Relaxed point defects in AgHg2AlS4 (I-42m)

Each is one defect in a periodic cell, named by the atoms that it adds and removes. Nearby atoms may have rearranged, and its site needn't be the most stable one. Unless it was free, the lattice is the bulk crystal's, which may come from another functional.

Cr in place of one Al atom (Ag6Al5CrHg12S24, charge +1, atomic moments summing to 1.8 μB), relaxed in r2SCAN:
48
Lattice="2.9183 -8.7549 -5.5279 2.9183 8.7549 -5.5279 8.7549 -2.9183 5.5279" pbc="T T T"
Hg 5.848 -2.946 -8.33
S 7.173 -4.497 -6.766
S 10.35 -1.351 -6.764
S 7.142 1.303 -6.756
S 4.498 4.491 -6.77
S 4.554 -1.306 -6.737
Al 5.842 -5.848 -5.529
Ag 2.943 -2.911 -5.533
Ag 8.743 -2.905 -5.514
Cr 5.848 0.014 -5.509
Ag 2.925 2.909 -5.511
S 7.167 -7.175 -4.269
S 4.514 -4.503 -4.287
S 10.339 -4.515 -4.277
S 7.149 -1.306 -4.286
S 13.01 -1.343 -4.262
S 4.517 1.303 -4.29
S 10.334 1.336 -4.304
S 7.157 4.491 -4.293
S 4.499 7.181 -4.28
Hg 5.886 -8.788 -2.775
Hg 8.766 -5.861 -2.761
Hg 2.909 -5.799 -2.792
Hg 11.657 -2.936 -2.779
Hg 11.66 2.9 -2.753
Hg 8.75 5.808 -2.775
Hg 5.829 -2.933 -2.734
Hg 2.841 -0.034 -2.749
Hg 8.824 0.015 -2.74
Hg 5.84 2.938 -2.742
S 7.423 -4.258 -1.265
S 4.241 -1.578 -1.26
S 1.586 1.597 -1.267
S 7.43 1.577 -1.258
S 10.101 4.256 -1.25
S 10.103 -7.424 -1.238
S 10.098 -1.6 -1.239
Al 8.767 -8.761 0.005
Ag 5.827 -5.837 -0.019
Al 2.913 -2.914 -0.003
Al 8.74 -2.921 0.004
Ag 5.826 0.01 -0.023
Al 8.765 2.92 -0.014
S 10.074 -4.275 1.227
S 7.396 -1.594 1.236
S 10.079 1.575 1.257
Hg 8.714 -0.017 2.749
Ag 8.758 -2.898 5.514

Cr in place of one Al atom (Ag6Al5CrHg12S24, charge -1, atomic moments summing to 3.3 μB), relaxed in r2SCAN:
48
Lattice="2.9183 -8.7549 -5.5279 2.9183 8.7549 -5.5279 8.7549 -2.9183 5.5279" pbc="T T T"
Ag 5.809 -0.036 -11.001
Hg 5.768 -2.885 -8.283
Hg 8.724 0.043 -8.244
Hg 5.92 2.834 -8.233
S 7.129 -4.487 -6.763
S 4.435 -1.412 -6.753
S 10.378 -1.338 -6.797
S 4.544 4.508 -6.791
S 7.257 1.364 -6.687
Ag 8.857 -2.993 -5.582
Al 5.824 -5.828 -5.512
Al 11.683 -0.023 -5.506
Cr 5.809 -0.001 -5.44
S 7.286 -1.443 -4.354
S 7.166 -7.191 -4.304
S 10.347 -4.556 -4.282
S 10.35 1.323 -4.278
S 4.382 1.461 -4.286
S 7.175 4.509 -4.279
S 4.525 7.154 -4.255
S 4.496 -4.516 -4.248
S 12.995 -1.342 -4.229
Hg 8.727 -5.857 -2.775
Hg 5.876 -2.856 -2.814
Hg 8.723 -0.065 -2.818
Hg 2.907 0.076 -2.788
Hg 5.756 2.937 -2.78
Hg 11.691 2.882 -2.764
Hg 11.676 -2.992 -2.717
S 7.448 -4.22 -1.271
S 4.24 -1.575 -1.283
S 10.099 -1.582 -1.252
S 7.424 1.592 -1.316
S 10.094 4.235 -1.255
S 10.066 -7.442 -1.25
S 1.551 1.578 -1.201
Ag 5.854 0.001 -0.063
Ag 11.64 -5.877 -0.001
Ag 5.898 -5.782 -0.014
Al 2.936 -2.906 -0.002
Al 8.779 -2.91 -0.003
Ag 11.625 0.088 -0.047
Al 8.742 2.896 -0.034
S 7.43 -1.578 1.23
S 10.049 1.58 1.242
S 10.079 -4.249 1.265
Hg 5.857 -2.931 2.739
Hg 8.758 -0.007 2.782

Cr in place of one Al atom (Ag6Al5CrHg12S24, charge -3, atomic moments summing to 3.3 μB), relaxed in r2SCAN:
48
Lattice="2.9183 -8.7549 -5.5279 2.9183 8.7549 -5.5279 8.7549 -2.9183 5.5279" pbc="T T T"
Hg 5.753 -2.835 -8.357
S 7.167 1.316 -6.881
S 7.099 -4.426 -6.795
S 4.435 -1.371 -6.828
S 10.336 -1.325 -6.81
S 4.519 4.448 -6.766
Ag 8.67 2.826 -5.552
Al 5.818 -5.762 -5.536
Ag 8.76 -2.911 -5.538
Cr 5.795 -0.005 -5.517
Al 11.65 -0.011 -5.535
Ag 2.901 2.913 -5.494
Al 5.836 5.789 -5.523
Ag 14.532 -2.982 -5.447
S 7.226 -7.111 -4.397
S 10.33 -4.524 -4.364
S 4.56 -4.381 -4.296
S 7.219 -1.397 -4.269
S 12.995 -1.288 -4.277
S 10.327 1.309 -4.282
S 7.162 4.462 -4.273
S 4.558 7.157 -4.287
S 4.422 1.378 -4.226
Hg 5.896 -8.625 -2.809
Hg 3.062 -5.789 -2.816
Hg 8.775 -5.801 -2.785
Hg 11.691 -2.954 -2.799
Hg 8.771 -0.115 -2.758
Hg 11.704 2.869 -2.763
Hg 8.758 5.815 -2.773
Hg 6.01 -2.863 -2.668
Hg 2.965 0.119 -2.65
Hg 5.729 2.922 -2.728
S 7.418 1.563 -1.308
S 10.084 4.21 -1.251
S 10.056 -7.426 -1.242
S 10.117 -1.656 -1.201
S 4.236 -1.64 -1.235
S 7.45 -4.339 -1.138
S 1.514 1.607 -1.131
Ag 5.871 -0.053 -0.05
Al 8.722 2.876 -0.053
Ag 11.63 -5.807 -0.033
Al 8.797 -2.969 0.048
S 7.447 -1.612 1.243
S 10.042 1.564 1.197
S 10.126 -4.239 1.337
Hg 8.763 0.012 2.792

Cr in place of one Al atom (Ag6Al5CrHg12S24, charge -2, atomic moments summing to 3.9 μB), relaxed in r2SCAN:
48
Lattice="2.9183 -8.7549 -5.5279 2.9183 8.7549 -5.5279 8.7549 -2.9183 5.5279" pbc="T T T"
Hg 5.737 -2.855 -8.334
S 7.21 1.352 -6.873
S 7.116 -4.428 -6.782
S 4.458 -1.357 -6.81
S 10.35 -1.328 -6.812
S 4.53 4.469 -6.777
Ag 8.711 2.871 -5.554
Al 5.825 -5.767 -5.53
Ag 8.776 -2.909 -5.532
Cr 5.832 0.022 -5.508
Al 11.658 -0.007 -5.53
Ag 2.923 2.928 -5.508
Al 5.847 5.807 -5.523
Ag 14.544 -2.966 -5.447
S 7.213 -7.132 -4.378
S 10.325 -4.536 -4.341
S 4.532 -4.41 -4.292
S 7.225 -1.412 -4.252
S 12.978 -1.308 -4.263
S 10.326 1.307 -4.272
S 7.162 4.469 -4.264
S 4.541 7.147 -4.277
S 4.416 1.38 -4.215
Hg 5.866 -8.667 -2.806
Hg 3.029 -5.831 -2.814
Hg 8.744 -5.819 -2.79
Hg 11.681 -2.989 -2.775
Hg 8.754 -0.122 -2.759
Hg 11.693 2.861 -2.764
Hg 8.751 5.812 -2.78
Hg 5.955 -2.886 -2.708
Hg 2.931 0.102 -2.686
Hg 5.722 2.915 -2.732
S 10.06 -7.424 -1.254
S 7.433 1.58 -1.312
S 10.091 4.225 -1.252
S 7.463 -4.308 -1.168
S 4.241 -1.618 -1.242
S 10.129 -1.634 -1.202
S 1.519 1.614 -1.145
Ag 5.877 -0.032 -0.075
Ag 11.639 -5.81 -0.048
Al 8.802 -2.952 0.041
Al 8.734 2.886 -0.042
S 7.439 -1.607 1.246
S 10.045 1.556 1.21
S 10.112 -4.253 1.327
Hg 8.757 -0.001 2.784

Cr in place of one Al atom (Ag6Al5CrHg12S24, atomic moments summing to 2.6 μB), relaxed in r2SCAN:
48
Lattice="2.9183 -8.7549 -5.5279 2.9183 8.7549 -5.5279 8.7549 -2.9183 5.5279" pbc="T T T"
Ag 5.84 0.009 -11.039
Hg 5.801 -2.931 -8.318
Hg 8.751 0.019 -8.263
Hg 5.877 2.898 -8.268
S 7.159 -4.5 -6.778
S 4.395 -1.435 -6.792
S 10.345 -1.341 -6.763
S 4.523 4.498 -6.763
S 7.252 1.401 -6.698
Cr 5.811 -0.031 -5.63
Al 5.833 -5.837 -5.528
Ag 8.723 -2.895 -5.53
Al 11.676 -0.015 -5.507
Ag 2.953 2.901 -5.513
S 7.16 -7.181 -4.283
S 4.506 -4.51 -4.268
S 10.313 -4.519 -4.309
S 7.163 -1.282 -4.293
S 4.541 1.308 -4.298
S 10.353 1.338 -4.274
S 7.165 4.506 -4.269
S 4.508 7.17 -4.256
S 13.003 -1.339 -4.241
Hg 8.76 -5.862 -2.773
Hg 11.632 -2.956 -2.781
Hg 5.863 -2.893 -2.78
Hg 2.917 0.014 -2.782
Hg 8.779 -0.012 -2.765
Hg 5.808 2.912 -2.764
Hg 8.752 5.822 -2.763
Hg 11.681 2.901 -2.737
S 10.072 -7.454 -1.258
S 7.455 -4.225 -1.281
S 4.248 -1.585 -1.261
S 1.587 1.582 -1.254
S 7.427 1.582 -1.265
S 10.108 -1.583 -1.236
S 10.097 4.255 -1.238
Ag 11.624 -5.891 0.014
Ag 5.902 -5.77 0.006
Al 2.927 -2.908 0.01
Al 8.768 -2.911 0.006
Ag 5.833 0.002 -0.029
Al 8.753 2.912 -0.017
S 7.411 -1.594 1.24
S 10.076 1.559 1.227
S 10.076 -4.259 1.259
Hg 8.741 -0.017 2.753

Cr in place of one Al atom (Ag6Al5CrHg12S24, charge +2, atomic moments summing to 1 μB), relaxed in r2SCAN:
48
Lattice="2.9183 -8.7549 -5.5279 2.9183 8.7549 -5.5279 8.7549 -2.9183 5.5279" pbc="T T T"
Hg 5.865 -2.978 -8.363
S 7.175 -4.481 -6.753
S 7.105 1.277 -6.756
S 4.49 4.484 -6.753
S 10.344 -1.371 -6.745
S 4.575 -1.284 -6.713
Ag 8.729 2.896 -5.569
Al 5.841 -5.85 -5.535
Ag 2.95 -2.903 -5.547
Ag 8.733 -2.898 -5.487
Cr 5.848 0.015 -5.508
Al 11.688 -0.014 -5.525
Ag 2.938 2.893 -5.486
S 7.159 -7.173 -4.266
S 4.513 -4.487 -4.304
S 10.339 -4.514 -4.272
S 13.017 -1.355 -4.261
S 7.129 -1.274 -4.293
S 4.56 1.285 -4.293
S 10.33 1.34 -4.324
S 7.163 4.49 -4.316
S 4.491 7.19 -4.281
Hg 5.922 -8.818 -2.779
Hg 8.775 -5.873 -2.763
Hg 2.881 -5.755 -2.829
Hg 11.634 -2.918 -2.787
Hg 11.661 2.897 -2.753
Hg 8.75 5.802 -2.777
Hg 5.817 -2.954 -2.712
Hg 2.817 -0.053 -2.746
Hg 8.854 0.049 -2.721
Hg 5.877 2.994 -2.712
S 7.422 -4.269 -1.272
S 4.249 -1.563 -1.257
S 1.586 1.599 -1.275
S 7.418 1.571 -1.253
S 10.102 4.254 -1.252
S 10.106 -7.426 -1.231
S 10.106 -1.592 -1.226
Al 2.909 -2.903 -0.005
Al 8.734 -2.925 -0.004
Ag 5.829 0.013 0.002
Al 8.764 2.921 -0.011
S 10.078 -4.284 1.208
S 7.391 -1.599 1.232
S 10.074 1.565 1.255
Hg 8.7 -0.023 2.749
Ag 8.758 -2.899 5.499

Cu in place of one Hg atom (Ag6Al6CuHg11S24, charge +1), relaxed in r2SCAN:
48
Lattice="2.9183 -8.7549 -5.5279 2.9183 8.7549 -5.5279 8.7549 -2.9183 5.5279" pbc="T T T"
Hg 5.987 -3.022 -8.418
Hg 8.565 0.067 -8.246
S 6.903 1.457 -6.999
S 4.674 4.396 -6.953
S 10.246 -1.342 -6.858
S 7.185 -4.519 -6.741
S 4.632 -1.48 -6.745
Ag 8.535 2.864 -5.664
Al 5.827 0.076 -5.581
Ag 2.978 3.059 -5.631
Al 5.853 -5.864 -5.495
Ag 8.687 -2.87 -5.516
Al 11.321 0.014 -5.493
Ag 3.102 -2.984 -5.344
S 4.475 7.186 -4.378
S 10.43 -4.374 -4.291
S 7.123 -1.281 -4.293
S 4.46 1.366 -4.336
S 10.189 1.454 -4.265
S 7.12 4.501 -4.287
S 7.207 -7.211 -4.249
S 4.55 -4.668 -4.106
Hg 8.452 -5.383 -3.128
Cu 2.946 -5.766 -2.867
Hg 2.986 -0.118 -2.881
Hg 5.745 -2.89 -2.782
Hg 8.648 0.039 -2.772
Hg 5.808 2.891 -2.78
Hg 8.74 5.736 -2.782
Hg 11.747 2.856 -2.659
Hg 11.495 -3.294 -2.254
S 1.72 1.488 -1.251
S 7.387 -4.254 -1.201
S 4.27 -1.557 -1.214
S 10.065 -1.547 -1.24
S 7.398 1.619 -1.206
S 10.119 4.268 -1.218
S 10.403 -7.948 -0.686
Al 2.891 -2.947 -0.071
Ag 11.62 -11.556 -0.002
Al 8.754 -2.916 0.023
Ag 5.865 -0.016 0.032
Al 8.775 2.927 0.004
S 10.403 -9.433 0.905
S 10.075 -4.314 1.202
S 7.412 -1.611 1.285
S 10.059 1.563 1.263
Hg 8.939 -0.192 2.722

Cu in place of one Hg atom (Ag6Al6CuHg11S24, charge +3, atomic moments summing to 1.6 μB), relaxed in r2SCAN:
48
Lattice="2.9183 -8.7549 -5.5279 2.9183 8.7549 -5.5279 8.7549 -2.9183 5.5279" pbc="T T T"
Hg 5.973 -3.005 -8.375
Hg 8.618 0.051 -8.293
S 6.973 1.45 -6.976
S 4.641 4.417 -6.946
S 10.265 -1.314 -6.849
S 7.169 -4.506 -6.722
S 4.619 -1.478 -6.708
Ag 8.572 2.91 -5.652
Ag 3 2.98 -5.665
Ag 8.698 -2.837 -5.555
Al 5.82 0.083 -5.562
Al 5.83 -5.872 -5.526
Al 11.326 0.045 -5.477
Ag 3.065 -2.968 -5.33
S 4.464 7.186 -4.365
S 7.183 -7.206 -4.28
S 10.422 -4.364 -4.305
S 7.132 -1.277 -4.294
S 4.453 1.381 -4.322
S 7.129 4.496 -4.269
S 10.155 1.438 -4.24
S 4.495 -4.667 -4.12
Hg 8.454 -5.383 -3.168
Hg 2.963 -0.13 -2.872
Hg 5.778 -2.869 -2.808
Hg 5.809 2.905 -2.763
Cu 2.997 -5.715 -2.714
Hg 8.634 0.02 -2.717
Hg 11.672 2.877 -2.693
Hg 8.733 5.747 -2.737
Hg 11.476 -3.332 -2.266
S 1.674 1.489 -1.272
S 7.366 -4.269 -1.232
S 4.264 -1.569 -1.231
S 10.061 -1.572 -1.225
S 7.378 1.618 -1.184
S 10.12 4.286 -1.192
S 10.442 -7.968 -0.641
Ag 11.655 -11.585 0.004
Al 2.907 -2.942 -0.038
Al 8.721 -2.935 0.007
Ag 5.848 -0.016 0.021
Al 8.769 2.928 0.011
S 10.446 -9.433 0.882
S 10.055 -4.332 1.197
S 10.13 1.573 1.206
S 7.379 -1.619 1.263
Hg 9.039 -0.252 2.551

Cu in place of one Hg atom (Ag6Al6CuHg11S24, charge +2, atomic moments summing to 0.8 μB), relaxed in r2SCAN:
48
Lattice="2.9183 -8.7549 -5.5279 2.9183 8.7549 -5.5279 8.7549 -2.9183 5.5279" pbc="T T T"
Hg 5.985 -3.002 -8.386
Hg 8.596 0.069 -8.29
S 6.95 1.456 -6.973
S 10.258 -1.307 -6.851
S 4.63 4.392 -6.939
S 7.186 -4.508 -6.737
S 4.628 -1.477 -6.704
Al 5.816 0.094 -5.552
Ag 8.566 2.898 -5.645
Al 5.816 5.791 -5.585
Al 5.846 -5.874 -5.544
Ag 8.7 -2.844 -5.543
Al 11.327 0.047 -5.479
Ag 3.063 -2.976 -5.328
S 4.474 7.182 -4.377
S 7.186 -7.202 -4.278
S 10.428 -4.362 -4.304
S 7.128 -1.279 -4.298
S 4.446 1.364 -4.303
S 7.125 4.499 -4.268
S 10.17 1.443 -4.237
S 4.527 -4.675 -4.148
Hg 8.451 -5.374 -3.167
Hg 2.977 -0.151 -2.872
Cu 3.012 -5.703 -2.751
Hg 5.762 -2.878 -2.805
Hg 5.813 2.889 -2.771
Hg 8.63 0.022 -2.732
Hg 11.703 2.866 -2.68
Hg 8.728 5.746 -2.748
Hg 11.483 -3.327 -2.253
S 1.687 1.478 -1.271
S 7.368 -4.264 -1.232
S 4.266 -1.583 -1.222
S 10.057 -1.565 -1.241
S 7.388 1.62 -1.187
S 10.121 4.286 -1.201
S 10.436 -7.97 -0.662
Ag 11.722 0.077 -0.095
Ag 11.636 -11.572 0.013
Al 8.727 -2.926 0.001
Ag 5.845 -0.02 0.016
Al 8.772 2.931 0.006
S 10.437 -9.409 0.896
S 10.055 -4.325 1.189
S 10.095 1.593 1.25
S 7.389 -1.62 1.269
Hg 9.032 -0.247 2.58

Cu in place of one Hg atom (Ag12Al12CuHg23S48, charge -1), relaxed in r2SCAN:
96
Lattice="-8.7549 -8.7549 -5.5279 8.7549 -8.7549 -5.5279 5.8366 -5.8366 11.0558" pbc="T T T"
Ag -0.054 -17.439 -10.96
S -1.465 -15.743 -9.685
Cu 0 -14.585 -8.298
S 1.154 -16.055 -6.904
S -1.15 -13.132 -6.897
S 4.486 -12.985 -6.786
Al -0.001 -17.466 -5.584
Ag 2.849 -14.637 -5.637
Ag -2.848 -14.539 -5.626
Al 0.006 -11.721 -5.582
Al 5.823 -11.676 -5.527
Ag -2.93 -8.76 -5.527
Ag 2.929 -8.762 -5.531
S 1.325 -18.811 -4.313
S -1.34 -16.167 -4.287
S 4.48 -16.17 -4.318
S 1.347 -13.014 -4.284
S 7.158 -13.016 -4.274
S -1.333 -10.383 -4.319
S -7.158 -10.33 -4.276
S 4.537 -10.319 -4.259
S -4.517 -7.198 -4.269
S 1.33 -7.173 -4.274
Hg 5.947 -8.657 -2.85
Hg 2.921 -17.522 -2.771
Hg 0.007 -14.592 -2.772
Hg 5.821 -14.621 -2.764
Hg -2.931 -11.668 -2.778
Hg 2.931 -11.671 -2.79
Hg 8.749 -11.653 -2.784
Hg -0.02 -8.792 -2.79
Hg 2.939 -5.851 -2.757
Hg -2.965 -5.833 -2.759
Hg -5.943 -8.668 -2.664
S -1.595 -13.259 -1.252
S -4.266 -10.078 -1.276
S 1.588 -10.09 -1.255
S 7.404 -10.085 -1.256
S -1.589 -7.436 -1.27
S 4.256 -19.079 -1.248
S 1.586 -15.924 -1.246
S 7.405 -15.943 -1.224
S 4.247 -13.265 -1.247
S 4.268 -7.435 -1.248
S 1.588 -4.256 -1.25
Al 2.926 -14.603 0.015
Al 8.751 -14.599 0.005
Ag 0.003 -11.672 0
Ag 5.837 -11.672 -0.003
Ag 11.662 -11.67 -0.011
Al -2.929 -8.761 -0.016
Al 2.923 -8.752 -0.009
Ag -0.007 -5.844 -0.005
Al 2.916 -2.915 0.004
Al 2.964 -20.424 0.05
Ag 5.884 -17.573 0.095
S -1.602 -10.09 1.25
S 4.267 -4.269 1.22
S 1.592 -19.082 1.26
S 4.24 -15.946 1.263
S 10.062 -15.939 1.27
S 1.586 -13.261 1.255
S 7.434 -13.255 1.263
S 4.232 -10.097 1.262
S 1.579 -7.433 1.256
S 7.297 -19.273 1.369
Hg 8.642 -17.606 2.67
Hg 5.854 -8.753 2.746
Hg 0.013 -14.602 2.788
Hg 5.83 -14.62 2.761
Hg 11.653 -14.609 2.774
Hg -2.925 -11.683 2.786
Hg 2.889 -11.663 2.8
Hg 8.795 -11.669 2.768
Hg -0.009 -8.76 2.773
Hg 2.928 -5.83 2.752
Hg 3.009 -17.627 2.867
S 1.35 -16.213 4.265
S 7.192 -16.183 4.275
S -1.338 -13.024 4.284
S 4.506 -13.007 4.282
S 10.374 -12.996 4.308
S 1.288 -10.343 4.318
S 7.172 -10.349 4.277
S 4.503 -7.176 4.278
S 1.32 -4.515 4.265
Al 5.835 -11.674 5.535
Ag 2.909 -8.756 5.536
Ag 8.756 -8.76 5.54
Al 5.831 -5.838 5.531
Al -0.048 -11.683 5.585
S 4.502 -10.344 6.791
S 7.162 -7.169 6.785
S 4.49 -4.509 6.779
Hg 5.819 -8.745 8.32
S 4.256 -7.402 9.844

Cu in place of one Hg atom (Ag12Al12CuHg23S48, atomic moments summing to 0.8 μB), relaxed in r2SCAN:
96
Lattice="-8.7549 -8.7549 -5.5279 8.7549 -8.7549 -5.5279 5.8366 -5.8366 11.0558" pbc="T T T"
S -1.476 -15.751 -9.647
Cu 0.01 -14.58 -8.26
S 1.183 -16.071 -6.929
S -1.172 -13.105 -6.927
S 4.487 -12.982 -6.781
Al -0.014 -17.464 -5.585
Ag 2.864 -14.644 -5.637
Ag -2.85 -14.522 -5.633
Al 0.022 -11.712 -5.588
Al -5.834 -11.666 -5.534
Al 5.826 -11.67 -5.52
Ag -2.913 -8.753 -5.526
Ag 8.678 -8.681 -5.419
S 1.327 -18.794 -4.316
S 4.475 -16.162 -4.325
S -1.343 -16.148 -4.301
S -4.478 -13.017 -4.319
S 1.354 -13.023 -4.301
S 7.156 -13.019 -4.275
S -1.325 -10.389 -4.326
S -7.161 -10.323 -4.287
S 4.517 -10.317 -4.267
S -4.502 -7.185 -4.269
S 1.331 -7.171 -4.28
Hg 2.921 -17.514 -2.766
Hg 0.007 -14.585 -2.763
Hg 5.823 -14.616 -2.76
Hg -2.919 -11.67 -2.777
Hg 2.93 -11.676 -2.777
Hg 8.754 -11.663 -2.792
Hg -0.012 -8.788 -2.794
Hg 5.905 -8.698 -2.836
Hg -2.938 -5.823 -2.754
Hg -5.889 -8.697 -2.699
Hg 2.92 -5.853 -2.75
S -1.589 -13.253 -1.252
S -4.264 -10.086 -1.276
S 1.591 -10.089 -1.261
S 7.41 -10.087 -1.263
S -1.581 -7.437 -1.273
S 4.273 -19.07 -1.243
S 7.403 -15.952 -1.223
S 1.585 -15.922 -1.248
S 4.251 -13.266 -1.246
S 4.27 -7.423 -1.241
S 1.583 -4.248 -1.248
Al 2.924 -14.601 0.014
Al 8.753 -14.598 0
Ag 0.009 -11.669 0
Ag 5.837 -11.672 -0.002
Ag 11.652 -11.667 -0.014
Al -2.928 -8.755 -0.023
Al 2.924 -8.755 -0.009
Ag -0.004 -5.844 -0.006
Al 2.969 -20.402 0.055
Ag 5.905 -17.578 0.101
S -1.602 -10.083 1.244
S 1.578 -19.083 1.26
S 4.252 -15.948 1.253
S 10.083 -15.931 1.26
S 1.589 -13.258 1.259
S 7.443 -13.247 1.26
S 4.234 -10.099 1.259
S 1.582 -7.43 1.251
S 7.315 -19.258 1.407
Hg 8.683 -17.549 2.681
Hg 5.846 -8.751 2.744
Hg 2.935 -5.833 2.745
Hg 2.953 -17.578 2.83
Hg 0.003 -14.592 2.776
Hg 5.826 -14.599 2.754
Hg 11.671 -14.598 2.772
Hg -2.918 -11.682 2.77
Hg 2.89 -11.66 2.801
Hg 8.795 -11.664 2.77
Hg 0.002 -8.76 2.76
S 1.349 -16.187 4.271
S 7.19 -16.168 4.268
S -1.353 -13.026 4.298
S 4.506 -12.999 4.28
S 10.394 -12.985 4.311
S 1.277 -10.344 4.324
S 7.175 -10.34 4.268
S 4.505 -7.171 4.272
S 1.323 -4.518 4.256
Ag 8.765 -14.578 5.513
Al 5.839 -11.666 5.53
Ag 2.918 -8.764 5.521
Ag 8.748 -8.749 5.532
Al 5.831 -5.831 5.526
Al -0.049 -11.692 5.587
S 4.507 -10.334 6.79
S 7.161 -7.161 6.782
S 4.488 -4.497 6.771
Hg 5.826 -8.738 8.314
S 4.261 -7.394 9.853
